Relaxed crystal structures

YNi2 (Fd-3m), relaxed in PBE:
{"group": "Fd-3m", "origin": 2, "cell": {"a": 7.187}, "sites": [["Y", "8a", 0.125, 0.125, 0.125], ["Ni", "16d", 0.5, 0.5, 0.5]]}

ZrCo2 (Fd-3m), no spin, relaxed in PBE:
{"group": "Fd-3m", "origin": 2, "cell": {"a": 6.894}, "sites": [["Zr", "8a", 0.125, 0.125, 0.125], ["Co", "16d", 0.5, 0.5, 0.5]]}

ZrMn2 (Fd-3m), relaxed in PBE:
{"group": "Fd-3m", "origin": 2, "cell": {"a": 7.019}, "sites": [["Zr", "8a", 0.125, 0.125, 0.125], ["Mn", "16d", 0.5, 0.5, 0.5]]}

ZrMn2 (Fd-3m), no spin, relaxed in PBE:
{"group": "Fd-3m", "origin": 2, "cell": {"a": 6.995}, "sites": [["Zr", "8a", 0.125, 0.125, 0.125], ["Mn", "16d", 0.5, 0.5, 0.5]]}
